Relaxed crystal structures

In4As3Te (I-42m), relaxed in r2SCAN:
{"group": "I-42m", "cell": {"a": 6.314, "c": 12.669}, "sites": [["In", "8i", 0.2315, 0.2315, 0.1335], ["As", "2a", 0, 0, 0], ["As", "4d", 0, 0.5, 0.25], ["Te", "2b", 0, 0, 0.5]]}

BiIn4Te3 (I4/mmm), relaxed in r2SCAN:
{"group": "I4/mmm", "cell": {"a": 6.233, "c": 12.457}, "sites": [["Bi", "2a", 0, 0, 0], ["In", "4c", 0, 0.5, 0], ["In", "4e", 0, 0, 0.2506], ["Te", "2b", 0, 0, 0.5], ["Te", "4d", 0, 0.5, 0.25]]}

In5Te (Cm), relaxed in r2SCAN:
{"group": "Cm", "cell": {"a": 12.465, "b": 4.163, "c": 8.01, "beta": 122.87}, "sites": [["In", "2a", 0, 0, 0], ["In", "2a", 0.0915, 0, 0.7144], ["In", "2a", 0.3238, 0, 0.6554], ["In", "2a", 0.4385, 0, 0.3693], ["In", "2a", 0.7659, 0, 1.0289], ["Te", "2a", 0.6642, 0, 0.3135]]}

InTe (Pm-3m), relaxed in r2SCAN:
{"group": "Pm-3m", "cell": {"a": 3.858}, "sites": [["In", "1a", 0, 0, 0], ["Te", "1b", 0.5, 0.5, 0.5]]}
